Relaxed surfaces of La2WO6 (Pmn21)

Miller indices refer to the conventional cell with roughly a = 16.6 Å, b = 8.9 Å, c = 5.5 Å. A slab's termination, or an adsorbate's site, needn't be the most stable one. Unless it was free, the lattice is the bulk crystal's, which may come from another functional.

A (010) slab (24 La, 72 O and 12 W atoms), relaxed in r2SCAN:
108
Lattice="5.5289 0 0 0 16.5782 0 0 0 32.4989" pbc="T T F"
O 2.823 0 7.773
O 3.503 4.383 8.031
O 3.503 12.195 8.031
O 1.795 6.516 8.139
O 1.795 10.062 8.139
La 5.3 3.098 8.935
La 5.3 13.48 8.935
W 2.784 5.538 9.234
W 2.784 11.04 9.234
La 0.469 8.289 9.376
W 2.724 0 9.497
O 4.29 6.579 9.599
O 4.29 9.999 9.599
O 1.426 1.38 9.803
O 1.426 15.198 9.803
O 4.105 1.329 9.919
O 4.105 15.25 9.919
O 1.504 4.278 9.962
O 1.504 12.3 9.962
O 4.164 4.136 10.614
O 4.164 12.443 10.614
O 1.887 6.676 10.741
O 1.887 9.902 10.741
La 0.077 0 11.434
O 2.566 0 11.749
La 2.776 2.637 11.755
O 5.308 8.289 11.796
La 2.776 13.941 11.755
La 5.51 5.633 11.862
La 5.51 10.945 11.862
La 2.739 8.289 12.176
O 4.669 1.587 12.901
O 4.669 14.992 12.901
O 1.298 4.063 13.035
O 1.298 12.515 13.035
O 4.276 3.997 13.619
O 4.276 12.581 13.619
O 4.126 6.913 13.712
O 1.237 6.978 13.714
O 1.237 9.6 13.714
O 4.126 9.665 13.712
O 1.569 1.673 13.871
O 1.569 14.906 13.871
W 5.414 8.289 14.07
W 0.101 2.784 14.207
W 0.101 13.794 14.207
La 3.283 0 14.339
La 2.58 5.276 14.84
La 2.58 11.302 14.84
O 4.746 1.823 15.506
O 4.746 14.755 15.506
O 0.799 3.819 15.613
O 0.799 12.76 15.613
O 5.327 8.289 15.825
O 2.563 0 16.674
O 3.564 4.47 16.886
O 3.564 12.108 16.886
O 1.981 6.466 16.993
O 1.981 10.113 16.993
La 5.345 3.013 17.659
La 5.345 13.565 17.659
La 0.518 8.289 18.16
W 2.866 5.505 18.292
W 2.866 11.073 18.292
W 2.649 0 18.429
O 4.334 6.616 18.628
O 4.334 9.962 18.628
O 4.002 1.311 18.785
O 1.362 1.376 18.787
O 1.362 15.203 18.787
O 4.002 15.267 18.785
O 1.512 4.292 18.88
O 1.512 12.286 18.88
O 4.063 4.226 19.464
O 4.063 12.352 19.464
O 1.904 6.702 19.598
O 1.904 9.876 19.598
La 5.504 0 20.322
La 2.745 2.656 20.637
La 2.745 13.922 20.637
O 2.544 0 20.703
La 0.012 5.652 20.744
La 0.012 10.926 20.744
O 5.331 8.289 20.75
La 2.842 8.289 21.065
O 4.651 1.613 21.758
O 4.651 14.965 21.758
O 1.399 4.154 21.885
O 1.399 12.425 21.885
O 4.269 4.011 22.537
O 4.269 12.567 22.537
O 1.341 6.96 22.58
O 1.341 9.618 22.58
O 4.19 6.909 22.696
O 4.19 9.669 22.696
O 1.526 1.71 22.9
O 1.526 14.868 22.9
W 5.489 8.289 23.002
La 3.234 0 23.123
W 0.019 2.751 23.265
W 0.019 13.827 23.265
La 2.535 5.191 23.563
La 2.535 11.387 23.563
O 4.56 1.773 24.36
O 4.56 14.805 24.36
O 0.738 3.906 24.468
O 0.738 12.673 24.468
O 0.059 8.289 24.726

A (110) slab (24 La, 72 O and 12 W atoms), relaxed in r2SCAN:
108
Lattice="5.5289 0 0 0 18.8115 0 0 0 34.4148" pbc="T T F"
O 2.786 17.015 7.74
O 1.491 0.391 9.108
O 4.05 0.353 9.184
W 2.742 17.821 9.252
O 3.549 13.155 10.042
La 5.312 14.812 10.231
La 2.765 2.194 10.286
O 1.444 16.726 10.269
O 4.078 16.766 10.304
O 1.223 4.128 10.586
La 0.038 18.603 10.919
O 1.821 11.339 11.133
O 4.135 4.347 11.172
O 2.606 0.089 11.537
O 4.738 1.924 11.598
La 2.457 5.861 11.633
W 2.798 12.741 11.632
O 1.513 14.164 11.685
W 0.088 3.573 12.128
O 4.155 14.61 12.201
O 1.639 2.542 12.485
O 4.285 11.976 12.486
La 2.802 16.522 12.537
O 1.925 8.105 12.776
O 0.695 5.25 12.889
La 0.467 10.41 13.064
O 4.819 17.903 13.079
O 1.862 12.403 13.507
La 3.346 1.179 13.679
O 3.429 6.247 13.727
O 4.806 3.349 13.796
La 5.505 13.907 14.006
O 4.292 8.972 14.105
O 1.717 18.27 14.197
O 1.322 15.788 14.321
W 2.792 7.897 14.4
O 4.291 16.119 14.808
W 0.145 17.473 14.8
O 1.862 9.572 14.968
La 5.305 5.391 15.099
O 5.308 11.483 15.197
O 4.819 0.147 15.485
O 1.441 7.148 15.537
La 2.742 11.699 15.528
O 2.566 2.36 15.669
O 3.985 7.361 16.059
O 4.123 13.594 16.242
O 1.243 13.543 16.285
La 5.488 9.167 16.523
La 2.604 15.626 16.477
O 0.692 17.102 16.567
O 3.998 4.507 16.942
O 1.354 4.551 16.89
W 2.651 3.158 17.229
W 5.416 12.55 17.186
O 1.233 11.201 17.473
O 4.118 11.157 17.524
O 3.457 17.417 17.848
La 5.369 0.082 17.938
La 2.723 6.541 17.892
O 4.008 2.165 18.13
O 1.358 2.114 18.172
O 1.22 8.346 18.356
O 5.33 13.347 18.746
La 5.507 4.009 18.886
O 4.205 8.56 18.878
O 2.054 15.561 18.93
O 2.543 4.225 19.218
La 2.541 10.316 19.316
O 4.626 6.136 19.447
W 2.909 17.046 19.615
O 1.527 18.4 19.607
W 0.028 7.811 20.015
O 4.087 18.732 20.094
O 4.481 16.249 20.217
O 1.527 6.736 20.31
La 2.741 1.801 20.408
O 2.042 12.359 20.619
O 0.664 9.461 20.688
La 0.582 14.529 20.736
O 4.626 3.305 20.907
O 2.054 16.616 21.336
La 3.232 5.298 21.351
O 3.459 10.458 21.526
O 4.69 7.603 21.639
O 1.52 3.732 21.929
O 4.404 13.166 21.93
La 0.038 17.998 21.878
O 1.391 1.098 22.214
W 2.852 12.135 22.287
O 4.277 1.544 22.73
W 0.034 2.967 22.783
La 5.222 9.847 22.782
O 1.974 13.784 22.817
O 5.37 15.619 22.878
O 1.371 11.361 23.243
O 4.586 4.369 23.282
La 2.802 15.916 23.496
O 3.987 11.58 23.829
La 0.001 13.514 24.129
O 1.314 17.753 24.111
O 4.209 17.793 24.146
La 2.547 0.896 24.184
O 0.785 2.553 24.373
O 1.285 15.355 25.231
W 5.507 16.698 25.163
O 4.255 15.317 25.307
O 0.021 17.504 26.675

A (011) slab (36 La, 108 O and 18 W atoms), relaxed in r2SCAN with the first 58 atoms held:
162
Lattice="10.4692 0 0 0 16.5782 0 0 0 29.6816" pbc="T T F"
La 4.128 5.287 12.515
La 8.023 8.289 12.472
La 4.128 11.292 12.515
La 3.384 0 12.842
O 6.281 6.452 13.122
O 6.281 10.126 13.122
O 1.432 1.586 13.229
O 2.348 6.902 13.235
O 2.348 9.676 13.235
O 1.432 14.992 13.229
La 10.174 0 13.261
O 2.184 4.005 13.299
O 0.164 8.289 13.277
O 2.184 12.574 13.299
La 0.048 5.639 13.433
La 0.048 10.939 13.433
O 5.719 0 13.503
O 8.128 1.387 13.574
O 8.128 15.191 13.574
O 8.143 4.284 13.75
O 8.143 12.294 13.75
O 5.352 4.482 14.434
O 8.539 6.703 14.393
O 8.539 9.875 14.393
O 5.352 12.096 14.434
W 7.173 0 14.517
W 1.926 8.289 14.509
W 6.922 5.501 14.566
W 6.922 11.077 14.566
O 3.571 1.837 14.693
O 3.571 14.741 14.693
W 1.992 2.788 14.755
W 1.992 13.791 14.755
O 0.365 4.06 15.168
O 0.365 12.518 15.168
O 3.477 8.289 15.364
O 0.923 6.974 15.489
O 0.923 9.605 15.489
O 9.057 0 15.552
La 8.968 2.65 15.725
La 8.968 13.929 15.725
O 6.737 1.316 15.849
O 0.921 1.651 15.786
O 0.921 14.927 15.786
O 6.737 15.263 15.849
O 6.471 6.638 15.983
La 9.274 8.289 15.957
O 6.471 9.94 15.983
O 2.805 3.807 16.105
O 2.805 12.771 16.105
O 7.271 4.229 16.208
O 7.271 12.349 16.208
La 5.067 3.002 16.355
La 5.067 13.576 16.355
La 1.208 5.287 17.21
La 5.103 8.289 17.167
La 1.208 11.292 17.21
La 0.464 0 17.537
O 5.022 6.88 8.167
O 5.022 9.698 8.167
O 4.672 1.573 8.513
O 4.672 15.005 8.513
O 8.85 0 8.625
O 9.147 6.359 8.629
O 9.147 10.219 8.629
O 5.046 4.151 8.676
O 5.046 12.428 8.676
La 6.544 0 8.812
O 2.772 8.289 8.849
La 2.835 5.578 8.918
La 2.835 11 8.918
O 0.9 1.315 8.992
O 0.736 4.361 8.972
O 0.736 12.217 8.972
O 0.9 15.264 8.992
La 2.931 0 9.129
W 4.635 8.289 9.243
La 6.822 5.827 9.553
La 6.822 10.751 9.553
W 10.269 0 9.734
O 8.407 4.145 9.675
O 8.407 12.434 9.675
W 9.908 5.339 9.87
W 9.908 11.239 9.87
W 4.919 2.828 9.955
W 4.919 13.75 9.955
O 6.305 8.289 10.158
O 6.484 1.781 10.257
O 6.484 14.797 10.257
O 3.326 3.994 10.507
O 0.976 6.316 10.53
O 0.976 10.262 10.53
O 3.326 12.585 10.507
O 4.008 6.819 10.622
O 4.008 9.76 10.622
O 3.811 1.604 10.944
O 3.811 14.974 10.944
O 1.598 0 11.082
O 9.714 1.293 11.084
La 1.382 2.641 11.071
La 1.382 13.937 11.071
O 9.714 15.285 11.084
O 5.866 4.056 11.164
O 8.751 6.381 11.216
La 1.904 8.289 11.249
O 8.751 10.198 11.216
O 5.866 12.522 11.164
O 10.162 4.142 11.579
O 10.162 12.436 11.579
La 8.043 2.964 11.737
La 8.043 13.614 11.737
O 9.017 1.572 17.822
O 9.017 15.006 17.822
O 7.755 8.289 17.884
O 2.874 0 18.008
La 7.295 0 18.035
O 9.74 4.046 17.994
O 9.74 12.533 17.994
La 7.676 5.631 18.133
O 9.978 6.935 18.129
O 9.978 9.643 18.129
La 7.676 10.947 18.133
O 3.175 6.729 18.188
O 3.175 9.849 18.188
O 5.212 1.44 18.283
O 5.212 15.138 18.283
O 5.157 4.379 18.399
O 5.157 12.199 18.399
O 5.63 6.753 19.038
O 5.63 9.825 19.038
O 2.392 4.65 19.233
O 2.392 11.928 19.233
W 4.138 0 19.262
O 0.644 1.863 19.263
O 0.644 14.715 19.263
W 9.36 2.762 19.44
W 9.248 8.289 19.379
W 9.36 13.816 19.44
W 4.108 5.487 19.475
W 4.108 11.092 19.475
O 7.7 3.832 19.561
O 7.7 12.747 19.561
La 2.328 8.289 19.778
O 8.276 1.525 20.234
O 8.156 7.002 20.199
O 8.156 9.576 20.199
O 8.276 15.053 20.234
O 5.889 0 20.25
La 5.975 2.487 20.28
La 5.975 14.092 20.28
O 3.596 1.364 20.425
O 3.596 15.214 20.425
O 0.175 8.289 20.534
La 1.956 2.99 20.711
La 6.182 8.289 20.655
La 1.956 13.588 20.711
O 3.867 6.82 20.793
O 3.867 9.758 20.793
O 10.165 3.566 20.874
O 4.32 4.238 20.867
O 4.32 12.34 20.867
O 10.165 13.012 20.874

A (211) slab (36 La, 108 O and 18 W atoms), relaxed in r2SCAN with the first 67 atoms held:
162
Lattice="10.4692 0 0 -4.6294 19.0528 0 0 0 29.2377" pbc="T T F"
O 3.91 12.736 12.117
O -1.152 10.877 12.181
O 1.507 1.258 12.344
La 7.048 7.355 12.307
O 5.104 5.853 12.357
O 6.491 3.281 12.502
O -2.445 15.623 12.495
La 4.645 10.585 12.696
O 3.514 15.158 12.749
O 0.594 5.875 12.887
O 6.763 11.961 12.937
W 2.293 13.696 12.86
W 4.912 4.077 13.025
O 0.722 14.649 13.247
O 9.657 2.257 13.251
La 2.968 7.21 13.279
O 3.841 2.579 13.362
O -1.269 8.07 13.41
O 1.842 12.009 13.532
O 8.272 5.71 13.58
O -3.197 17.763 13.626
O 5.268 8.406 13.73
La 0.474 9.989 13.749
La 1.419 3.479 13.8
O 3.284 4.981 14.011
O 3.499 17.765 14.025
La 3.384 0.28 14.071
O 6.204 14.654 14.094
W -0.627 6.531 14.198
La 10.174 0.074 14.436
O 3.084 9.592 14.45
W -2.638 15.964 14.362
La 7.987 3.475 14.522
O 0.99 7.662 14.639
O 1.09 19.007 14.647
O 5.725 4.298 14.702
O -1.059 16.822 14.776
O 2.642 13.994 14.916
O -0.278 4.615 14.999
O -1.824 14.412 15.034
O 5.268 10.82 15.097
O 1.432 1.469 15.189
O -1.269 11.267 15.221
La 7.048 12.58 15.267
La 4.339 15.607 15.274
O 8.128 1.126 15.392
W 4.845 8.985 15.522
W 2.543 18.508 15.528
La 0.438 14.989 15.648
O 3.843 7.357 15.726
O -3.708 16.446 15.82
La 2.968 11.821 15.891
O -1.078 6.822 15.99
O 2.107 16.707 16.039
O 0.99 10.422 16.203
O 6.397 8.564 16.266
O 2.184 3.54 16.443
La 4.128 5.041 16.392
O 4.427 17.997 16.429
O 3.571 0.967 16.587
O 5.104 13.309 16.58
La 1.725 8.271 16.782
O 0.594 12.844 16.835
W -0.627 11.383 16.946
O 8.143 3.561 16.973
O 3.843 9.647 17.023
W 1.992 1.763 17.11
O 4.67 10.953 8.073
O 8.029 7.766 8.192
O -1.169 5.373 8.497
La -0.637 9.414 8.675
O 3.411 7.957 8.862
O 6.625 4.775 8.996
W 7.844 6.186 9.144
La 5.88 9.609 9.148
O 2.398 4.449 9.295
O 1.556 10.192 9.265
O 4.514 0.965 9.541
La 3.615 12.277 9.514
O 0.604 7.864 9.61
O -2.223 10.573 9.634
O -1.238 17.494 9.633
O 4.483 14.194 9.744
La 4.306 5.81 9.762
O 0.606 1.025 9.961
O 6.256 7.17 10.03
W 2.331 8.744 10.123
La 2.593 2.412 10.157
La 6.42 2.433 10.255
La 0.562 5.593 10.324
W 0.188 18.329 10.41
O 5.955 11.709 10.521
O 6.603 0.026 10.616
O 8.709 2.394 10.559
O 3.875 9.738 10.647
O 1.045 16.682 10.676
O 8.631 6.32 10.776
O -2.204 13.118 10.938
O 2.625 6.835 10.987
O 5.52 16.563 11.047
O 4.456 3.67 11.069
O 1.549 13.571 11.17
La -3.268 17.913 11.208
O 0.686 3.409 11.334
La -0.522 14.749 11.292
W -0.321 1.741 11.418
W -2.731 11.351 11.4
La 5.805 14.176 11.526
La 3.418 17.206 11.533
O 6.834 9.61 11.682
O 1.745 9.029 11.932
O 9.621 0.012 11.961
O -0.629 18.614 11.958
La 0.144 4.661 17.306
O 1.008 0.188 17.424
O 6.346 5.622 17.404
O -2.291 12.202 17.359
O 2.096 19.017 17.364
O -1.409 16.022 17.496
O 4.497 15.512 17.639
La 7.834 7.566 17.682
O -0.866 9.649 17.687
O 0.242 2.545 17.801
O 5.188 3.419 17.846
La 9.044 0.912 17.958
O 1.998 6.148 17.955
La -3.974 16.965 18.132
W 6.933 3.986 18.244
O 3.292 12.356 18.166
O 1.015 15.295 18.309
W 4.824 13.724 18.428
La 4.93 1.044 18.522
La 2.773 16.849 18.52
O 2.785 1.968 18.743
O 6.481 14.497 18.881
O -0.42 11.795 19.009
O 7.078 2.348 19.131
W -0.704 16.169 19.11
O 1.947 8.417 19.205
O 6.208 8.76 19.207
O 4.617 18.101 19.197
O 5.608 12.183 19.297
La 1.419 13.242 19.346
O 0.417 17.655 19.347
O 7.773 5.03 19.513
La 3.966 10.394 19.452
La -2.529 12.797 19.602
O 0.2 5.446 19.668
O 3.627 14.372 19.674
W 1.651 6.639 19.837
O -1.784 8.012 19.824
O -2.166 16.915 19.835
La 0.054 9.768 20.089
O -0.786 14.545 20.051
O 1.961 11.052 20.324
O 3.007 5.986 20.651
W 6.947 9.126 20.825
O -2.31 10.506 20.843
La -1.483 6.288 21.154
O 0.597 7.44 21.199
O 5.492 9.921 21.439
O 7.257 7.777 21.985
